Relaxed point defects in CrO3 (Ama2)

Each is one defect in a periodic cell, named by the atoms that it adds and removes. Nearby atoms may have rearranged, and its site needn't be the most stable one. Unless it was free, the lattice is the bulk crystal's, which may come from another functional.

One O vacancy (Cr16O47, net moment 2 μB), relaxed in r2SCAN+U:
63
Lattice="-5.7085 -8.6081 0 5.7085 -8.6081 0 17.1256 0 9.5898" pbc="T T T"
Cr -1.373 -13.716 0.123
Cr 1.427 -11.94 0.139
Cr -1.481 -5.108 0.123
Cr 1.427 -3.546 0.155
Cr 1.427 -16.46 0.984
O 1.427 -15.004 1.533
O 5.72 -8.67 1.626
O 8.551 -8.67 1.626
O 4.227 -13.823 1.678
O 1.427 -11.88 1.698
O 4.277 -10.939 1.741
O 1.427 -6.38 1.716
O 4.336 -5.215 1.678
O 1.427 -3.486 1.712
O 4.286 -2.331 1.741
O -0.003 -8.643 1.843
O 2.858 -8.643 1.843
Cr 4.344 -9.471 2.294
Cr 4.219 -0.863 2.294
Cr 1.427 -7.805 2.371
O 7.136 -16.255 3.93
O 4.436 -9.517 3.855
O 9.835 -9.517 3.855
O 7.136 -10.609 4.309
O 4.31 -6.563 4.285
O 9.961 -6.563 4.285
O 5.712 -12.905 4.383
O 8.56 -12.905 4.383
O 5.704 -4.248 4.356
O 8.567 -4.248 4.356
O 7.136 -1.963 4.419
Cr 10.005 -13.734 4.902
Cr 7.136 -12.049 4.919
Cr 9.974 -5.126 4.902
Cr 7.136 -3.439 4.942
O 7.136 -6.443 6.057
O 10.022 -13.864 6.459
O 12.844 -12.028 6.505
O 10.029 -10.932 6.527
O 15.659 -10.932 6.527
O 8.548 -8.678 6.522
O 17.14 -8.678 6.522
O 9.958 -5.256 6.459
O 12.844 -3.323 6.478
O 11.401 -8.602 6.594
O 14.288 -8.602 6.594
O 12.844 -6.262 6.79
Cr 12.844 -16.358 6.927
Cr 9.982 -9.479 7.108
Cr 15.706 -9.479 7.108
Cr 12.844 -7.779 7.116
O 18.553 -7.366 8.44
O 15.725 -9.555 8.668
O 15.672 -0.946 8.668
O 12.844 -7.947 8.848
O 15.872 -15.162 9.116
O 15.525 -6.554 9.116
O 14.272 -12.976 9.166
O 17.126 -12.781 9.172
O 12.844 -10.687 9.193
O 18.553 -10.482 9.159
O 17.125 -4.368 9.166
O 14.271 -4.173 9.172
